Relaxed crystal structures

Zn3Te2Se (P3m1), relaxed in r2SCAN+rVV10:
{"group": "P3m1", "cell": {"a": 4.203, "c": 10.274}, "sites": [["Zn", "1a", 0, 0, 0], ["Se", "1a", 0, 0, 0.2379], ["Zn", "1b", "1/3", "2/3", 0.3065], ["Te", "1b", "1/3", "2/3", 0.5628], ["Zn", "1c", "2/3", "1/3", 0.6539], ["Te", "1c", "2/3", "1/3", 0.9089]]}
